Relaxed structures from a DFT study of gaseous AlEt; name: ethylaluminium

They can include metastable forms and fragments. An ion may have rearranged or come apart. Learned potentials proposed many of the starting structures.

The neutral form of AlEt (1 Al, 2 C and 5 H atoms, singlet), relaxed in ωB97X-D3(BJ):
8
pbc="F F F"
Al 1.107 -1.98 -0.161
C -0.71 0.286 -0.241
C 0.684 -0.089 0.297
H -0.767 0.174 -1.329
H -1.492 -0.355 0.183
H -0.988 1.319 -0.012
H 0.721 0.059 1.385
H 1.444 0.586 -0.122

The cation of AlEt (1 Al, 2 C and 5 H atoms, charge +1, doublet), relaxed in ωB97X-D3(BJ):
8
pbc="F F F"
Al 1.087 -1.984 -0.152
C -0.729 0.298 -0.241
C 0.655 -0.047 0.29
H -0.796 0.211 -1.327
H -1.516 -0.304 0.216
H -0.934 1.344 0.013
H 0.752 -0.019 1.38
H 1.48 0.5 -0.179
